Relaxed structures: La3B4

One point defect at a time was put into La3B4: B vacancy (site 1 of 2); B vacancy (site 2 of 2). The perfect cell has 35 atoms. Its lattice was held, and the atoms relaxed.

La3B4 (Immm), relaxed in PBEsol:
{"group": "Immm", "cell": {"a": 3.172, "b": 3.803, "c": 21.78}, "sites": [["B", "4i", 0, 0, 0.4234], ["B", "4j", 0, 0.5, 0.0969], ["La", "2a", 0, 0, 0], ["La", "4j", 0, 0.5, 0.3339]]}

A neutral B vacancy (site 1 of 2) in La3B4 (Immm), 35-atom cell, relaxed in r2SCAN:
34
Lattice="6.3689 -3.8845 0 3.1844 7.769 0 4.7767 1.9423 11.1987" pbc="T T T"
La 0.02 0.01 0.018
La 3.164 -0.01 0.018
La 6.418 -0.02 0.019
La 3.184 3.885 0.008
La 6.32 3.905 0.019
B 4.777 -1.942 1.69
B 1.598 1.921 1.723
B 4.78 1.934 1.706
B 7.958 1.95 1.706
B 4.771 5.848 1.723
B 6.37 -1.944 2.143
B 3.187 1.934 2.136
B 6.369 1.942 2.126
B 3.181 5.835 2.136
B 6.368 5.828 2.143
La 4.775 -0.004 3.684
La 7.97 -0.006 3.686
La 4.768 3.89 3.686
La 7.963 3.889 3.684
La 4.777 7.769 3.72
La 6.369 1.942 7.446
La 9.552 5.783 7.495
La 6.37 5.87 7.495
La 9.56 -1.725 7.716
La 9.547 1.725 7.716
B 7.725 -0.007 8.869
B 5.013 3.891 8.869
B 8.057 3.879 9.08
B 11.146 3.885 9.104
B 7.866 7.775 9.08
B 6.493 3.891 9.422
B 9.43 7.762 9.422
B 9.601 3.841 9.505
B 12.69 3.928 9.505

A neutral B vacancy (site 1 of 2) in La3B4 (Immm), 35-atom cell, relaxed in PBEsol:
34
Lattice="6.3446 -3.8025 0 3.1723 7.605 0 4.7584 1.9013 10.8902" pbc="T T T"
La 0.019 0.013 0.012
La 3.153 -0.013 0.012
La 6.39 -0.021 0.014
La 3.172 3.802 0.004
La 6.299 3.824 0.014
B 4.762 1.892 1.64
B 7.927 1.91 1.64
B 4.758 -1.901 1.653
B 1.591 1.879 1.664
B 4.753 5.726 1.664
B 6.345 -1.904 2.118
B 3.176 1.891 2.103
B 6.345 1.901 2.094
B 3.169 5.714 2.103
B 6.344 5.706 2.118
La 4.757 0.009 3.612
La 7.941 -0.007 3.604
La 4.748 3.809 3.604
La 7.932 3.794 3.612
La 4.758 7.605 3.637
La 6.345 1.901 7.223
La 6.348 5.738 7.27
La 9.514 5.67 7.27
La 9.518 -1.716 7.459
La 9.516 1.716 7.459
B 7.719 -0.002 8.614
B 4.97 3.804 8.614
B 8.011 3.795 8.794
B 11.103 3.802 8.814
B 7.851 7.612 8.794
B 6.449 3.804 9.195
B 9.413 7.604 9.195
B 9.556 3.771 9.255
B 12.65 3.834 9.255

A neutral B vacancy (site 2 of 2) in La3B4 (Immm), 35-atom cell, relaxed in r2SCAN:
34
Lattice="6.3689 -3.8845 0 3.1844 7.769 0 4.7767 1.9423 11.1987" pbc="T T T"
B 4.773 -1.956 1.728
B 4.777 1.925 1.722
B 7.961 1.942 1.673
B 1.596 1.956 1.728
B 4.777 5.844 1.722
B 6.369 -1.942 2.142
B 3.189 1.95 2.146
B 6.373 1.897 2.088
B 6.364 5.819 2.146
B 3.181 5.872 2.088
La 4.78 -0.014 3.696
La 7.969 0.012 3.679
La 4.777 3.885 3.679
La 7.953 3.873 3.679
La 4.773 7.783 3.696
La 9.553 5.827 7.455
La 9.495 -1.887 7.577
La 9.539 1.818 7.585
La 6.384 2.066 7.585
La 6.427 5.771 7.577
B 11.195 3.857 9.034
B 7.912 7.796 9.034
B 7.831 0.002 9.076
B 8.091 3.883 9.076
B 9.649 3.858 9.434
B 9.458 7.796 9.434
B 12.738 3.885 9.468
B 9.343 -0.042 9.627
B 6.579 3.926 9.627
La 11.148 -1.812 11.094
La 11.143 1.812 11.094
La 7.961 1.942 11.193
La 8.021 5.829 11.18
La 11.085 5.825 11.18

A neutral B vacancy (site 2 of 2) in La3B4 (Immm), 35-atom cell, relaxed in PBEsol:
34
Lattice="6.3446 -3.8025 0 3.1723 7.605 0 4.7584 1.9013 10.8902" pbc="T T T"
B 7.931 1.901 1.598
B 4.754 -1.92 1.664
B 1.591 1.92 1.664
B 4.759 1.876 1.664
B 4.758 5.729 1.664
B 6.345 -1.901 2.114
B 3.177 1.907 2.118
B 6.349 1.856 2.06
B 3.168 5.749 2.06
B 6.34 5.698 2.118
La 4.761 -0.014 3.629
La 7.941 0.018 3.596
La 4.758 3.802 3.601
La 7.921 3.784 3.596
La 4.756 7.619 3.629
La 9.517 5.704 7.215
La 9.46 -1.87 7.346
La 9.504 1.791 7.341
La 6.357 2.012 7.341
La 6.401 5.673 7.346
B 7.815 0.004 8.776
B 8.047 3.798 8.776
B 11.147 3.777 8.76
B 7.887 7.63 8.76
B 9.6 3.772 9.19
B 12.689 3.802 9.246
B 9.434 7.635 9.19
B 9.323 -0.047 9.36
B 6.538 3.85 9.36
La 11.085 1.793 10.803
La 4.776 2.009 10.803
La 7.931 1.901 10.885
La 8.01 5.703 10.874
La 11.024 5.705 10.874
